Relaxed structures: MgTiO3

A uniaxial stress strained MgTiO3 along [11-20]. Positive strain is tensile. The atoms and the rest of the lattice relaxed, so that the only stress is the imposed one.

MgTiO3 (R3c), -1% uniaxial strain along [11-20], relaxed in r2SCAN (our DFT code):
{"group": "Cc", "cell": {"a": 8.811, "b": 5.018, "c": 5.44, "beta": 122.45}, "sites": [["Mg", "4a", 0.2494, 0.2492, 0.4969], ["O", "4a", 0.1281, 0.0559, 0.6774], ["O", "4a", 0.3028, 0.3812, 0.1775], ["O", "4a", 0.4971, 0.0761, 0.677], ["Ti", "4a", 0.0341, 0.2488, 0.8559]]}

MgTiO3 (R3c), -1% uniaxial strain along [11-20], relaxed in PBEsol (our DFT code):
{"group": "Cc", "cell": {"a": 8.813, "b": 5.019, "c": 5.428, "beta": 122.55}, "sites": [["Mg", "4a", 0.2502, 0.2492, 0.4993], ["O", "4a", 0.1267, 0.0551, 0.6764], ["O", "4a", 0.3025, 0.379, 0.1763], ["O", "4a", 0.4978, 0.0751, 0.676], ["Ti", "4a", 0.0344, 0.2489, 0.8567]]}

MgTiO3 (R3c), -1% uniaxial strain along [11-20], relaxed in LDA (CP2K):
{"group": "Cc", "cell": {"a": 8.771, "b": 4.996, "c": 5.376, "beta": 122.76}, "sites": [["Mg", "4a", 0.252, 0.2491, 0.5046], ["O", "4a", 0.125, 0.0532, 0.6744], ["O", "4a", 0.3013, 0.3762, 0.1743], ["O", "4a", 0.4987, 0.0744, 0.674], ["Ti", "4a", 0.0346, 0.249, 0.8575]]}

MgTiO3 (R3c), +1% uniaxial strain along [11-20], relaxed in r2SCAN (our DFT code):
{"group": "Cc", "cell": {"a": 8.752, "b": 5.12, "c": 5.429, "beta": 122.69}, "sites": [["Mg", "4a", 0.2491, 0.2507, 0.4986], ["O", "4a", 0.1272, 0.0552, 0.6769], ["O", "4a", 0.3022, 0.38, 0.1769], ["O", "4a", 0.497, 0.0744, 0.6775], ["Ti", "4a", 0.0361, 0.2512, 0.855]]}

MgTiO3 (R3c), +1% uniaxial strain along [11-20], relaxed in PBEsol (our DFT code):
{"group": "Cc", "cell": {"a": 8.751, "b": 5.12, "c": 5.417, "beta": 122.78}, "sites": [["Mg", "4a", 0.2499, 0.2507, 0.501], ["O", "4a", 0.1258, 0.0541, 0.6758], ["O", "4a", 0.3019, 0.378, 0.176], ["O", "4a", 0.4976, 0.0732, 0.6762], ["Ti", "4a", 0.0365, 0.2511, 0.8558]]}

MgTiO3 (R3c), +1% uniaxial strain along [11-20], relaxed in LDA (CP2K):
{"group": "Cc", "cell": {"a": 8.711, "b": 5.096, "c": 5.361, "beta": 122.96}, "sites": [["Mg", "4a", 0.2517, 0.2508, 0.5064], ["O", "4a", 0.1239, 0.052, 0.6737], ["O", "4a", 0.3009, 0.3755, 0.174], ["O", "4a", 0.4985, 0.0725, 0.6741], ["Ti", "4a", 0.0366, 0.251, 0.8566]]}

MgTiO3 (R3c), +2% uniaxial strain along [11-20], relaxed in r2SCAN (our DFT code):
{"group": "Cc", "cell": {"a": 8.725, "b": 5.17, "c": 5.425, "beta": 122.81}, "sites": [["Mg", "4a", 0.249, 0.2513, 0.4992], ["O", "4a", 0.1268, 0.0553, 0.6766], ["O", "4a", 0.3019, 0.3792, 0.1768], ["O", "4a", 0.4969, 0.0737, 0.6777], ["Ti", "4a", 0.0371, 0.2523, 0.8545]]}

MgTiO3 (R3c), +2% uniaxial strain along [11-20], relaxed in PBEsol (our DFT code):
{"group": "Cc", "cell": {"a": 8.724, "b": 5.171, "c": 5.411, "beta": 122.89}, "sites": [["Mg", "4a", 0.2498, 0.2514, 0.5017], ["O", "4a", 0.1253, 0.054, 0.6754], ["O", "4a", 0.3016, 0.3774, 0.1759], ["O", "4a", 0.4975, 0.0724, 0.6764], ["Ti", "4a", 0.0374, 0.2523, 0.8553]]}

MgTiO3 (R3c), +2% uniaxial strain along [11-20], relaxed in LDA (CP2K):
{"group": "Cc", "cell": {"a": 8.684, "b": 5.147, "c": 5.353, "beta": 123.04}, "sites": [["Mg", "4a", 0.2516, 0.2515, 0.5072], ["O", "4a", 0.1234, 0.0517, 0.6733], ["O", "4a", 0.3007, 0.375, 0.1739], ["O", "4a", 0.4984, 0.0717, 0.6742], ["Ti", "4a", 0.0375, 0.2521, 0.8561]]}

MgTiO3 (R3c), +2% uniaxial strain along [11-20], other dimensions held, relaxed in r2SCAN (our DFT code):
{"group": "Cc", "cell": {"a": 8.78, "b": 5.17, "c": 5.435, "beta": 122.58}, "sites": [["Mg", "4a", 0.2491, 0.2509, 0.4989], ["O", "4a", 0.1266, 0.0552, 0.6771], ["O", "4a", 0.3027, 0.3786, 0.1771], ["O", "4a", 0.4974, 0.0734, 0.678], ["Ti", "4a", 0.0358, 0.2516, 0.8538]]}

MgTiO3 (R3c), +2% uniaxial strain along [11-20], other dimensions held, relaxed in PBEsol (our DFT code):
{"group": "Cc", "cell": {"a": 8.781, "b": 5.171, "c": 5.422, "beta": 122.67}, "sites": [["Mg", "4a", 0.2499, 0.251, 0.5013], ["O", "4a", 0.1252, 0.0541, 0.676], ["O", "4a", 0.3024, 0.3767, 0.1761], ["O", "4a", 0.498, 0.0722, 0.6768], ["Ti", "4a", 0.0361, 0.2516, 0.8546]]}

MgTiO3 (R3c), +2% uniaxial strain along [11-20], other dimensions held, relaxed in LDA (CP2K):
{"group": "Cc", "cell": {"a": 8.74, "b": 5.147, "c": 5.368, "beta": 122.87}, "sites": [["Mg", "4a", 0.2517, 0.2511, 0.5069], ["O", "4a", 0.1232, 0.0519, 0.6738], ["O", "4a", 0.3013, 0.3742, 0.174], ["O", "4a", 0.4989, 0.0714, 0.6747], ["Ti", "4a", 0.0365, 0.2514, 0.8555]]}
